Relaxed surfaces of CuTe2Be (P-3m1)

Miller indices refer to the conventional cell with roughly a = 4.0 Å, c = 13.2 Å. A slab's termination, or an adsorbate's site, needn't be the most stable one. Unless it was free, the lattice is the bulk crystal's, which may come from another functional.

A (0001) slab (2 Be, 2 Cu and 4 Te atoms), relaxed in r2SCAN:
8
Lattice="4.0132 0 0 -2.0066 3.4756 0 0 0 24.3094" pbc="T T F"
Te 0 0 7.062
Be 0 2.317 7.682
Te 0 2.317 10.313
Cu 2.007 1.159 11.406
Cu 0 2.317 12.904
Te 2.007 1.159 13.996
Be 2.007 1.159 16.627
Te 0 0 17.247

A (0001) slab with H added as an adsorbate (6 Be, 6 Cu, 1 H and 12 Te atoms), relaxed in r2SCAN with the first 12 atoms held:
25
Lattice="0 6.9511 0 -6.0199 3.4756 0 0 0 24.3094" pbc="T T F"
Te 0 0 5.812
Te -2.007 3.476 5.812
Te -4.013 6.951 5.812
Be -4.013 2.317 6.432
Be 0 2.317 6.432
Be -2.007 5.793 6.432
Te -4.013 2.317 9.063
Te 0 2.317 9.063
Te -2.007 5.793 9.063
Cu -2.007 1.159 10.156
Cu -4.013 4.634 10.156
Cu 0 4.634 10.156
Cu -4.003 2.323 11.647
Cu -0.01 2.323 11.647
Cu -2.007 5.781 11.647
Te -4.024 4.64 12.758
Te -6.009 8.116 12.758
Te -2.007 8.097 12.758
Be -4.134 4.704 15.283
Be -2.007 7.97 15.283
Be -5.899 8.18 15.283
Te -2.007 3.476 15.808
Te 0 0 16.134
Te -4.013 6.951 16.134
H -2.007 3.476 17.473

A (0001) slab with CO added as an adsorbate (6 Be, 1 C, 6 Cu, 1 O and 12 Te atoms), relaxed in r2SCAN with the first 12 atoms held:
26
Lattice="0 6.9511 0 -6.0199 3.4756 0 0 0 24.3094" pbc="T T F"
Te 0 0 5.812
Te -2.007 3.476 5.812
Te -4.013 6.951 5.812
Be -4.013 2.317 6.432
Be 0 2.317 6.432
Be -2.007 5.793 6.432
Te -4.013 2.317 9.063
Te 0 2.317 9.063
Te -2.007 5.793 9.063
Cu -2.007 1.159 10.156
Cu -4.013 4.634 10.156
Cu 0 4.634 10.156
Cu -4.046 2.354 11.638
Cu -6.005 5.746 11.638
Cu -1.958 5.821 11.646
Te -2.039 1.192 12.74
Te -3.978 4.654 12.736
Te -6.007 8.065 12.74
Be -1.943 1.244 15.404
Be -5.914 8.122 15.404
Te -5.895 3.548 15.663
Te -1.823 3.495 16.192
Te -3.905 7.1 16.192
Be -3.899 4.7 16.429
C -4.153 4.553 18.157
O -4.324 4.455 19.27

A (0001) slab with CO added as an adsorbate (6 Be, 1 C, 6 Cu, 1 O and 12 Te atoms), relaxed in r2SCAN with the first 12 atoms held:
26
Lattice="0 6.9511 0 -6.0199 3.4756 0 0 0 24.3094" pbc="T T F"
Te 0 0 5.812
Te -2.007 3.476 5.812
Te -4.013 6.951 5.812
Be -4.013 2.317 6.432
Be 0 2.317 6.432
Be -2.007 5.793 6.432
Te -4.013 2.317 9.063
Te 0 2.317 9.063
Te -2.007 5.793 9.063
Cu -2.007 1.159 10.156
Cu -4.013 4.634 10.156
Cu 0 4.634 10.156
Cu 0 2.314 11.645
Cu -2.004 5.792 11.646
Cu -4.015 9.268 11.646
Te -4.012 4.634 12.74
Te 0 4.631 12.741
Te -2.008 8.11 12.74
Be -2.009 1.161 15.363
Be -4.011 4.636 15.363
Be 0 4.631 15.369
Te 0 0.001 15.977
Te -2.008 3.476 15.992
Te -4.012 6.951 15.992
O 0 2.54 19.472
C 0 1.444 19.734

A (0001) slab (6 Be, 6 Cu and 12 Te atoms), relaxed in r2SCAN with the first 12 atoms held:
24
Lattice="0 6.9511 0 -6.0199 3.4756 0 0 0 24.3094" pbc="T T F"
Te 0 0 5.812
Te -2.007 3.476 5.812
Te -4.013 6.951 5.812
Be -4.013 2.317 6.432
Be 0 2.317 6.432
Be -2.007 5.793 6.432
Te -4.013 2.317 9.063
Te 0 2.317 9.063
Te -2.007 5.793 9.063
Cu -2.007 1.159 10.156
Cu -4.013 4.634 10.156
Cu 0 4.634 10.156
Cu -0.001 2.315 11.645
Cu -2.007 5.792 11.646
Cu -4.015 9.269 11.645
Te -4.014 4.634 12.74
Te -0.001 4.633 12.74
Te -2.008 8.109 12.74
Be -2.009 1.159 15.367
Be -4.012 4.635 15.368
Be 0 4.631 15.367
Te -2.007 3.475 15.993
Te -4.014 6.951 15.993
Te -0.001 6.951 15.982
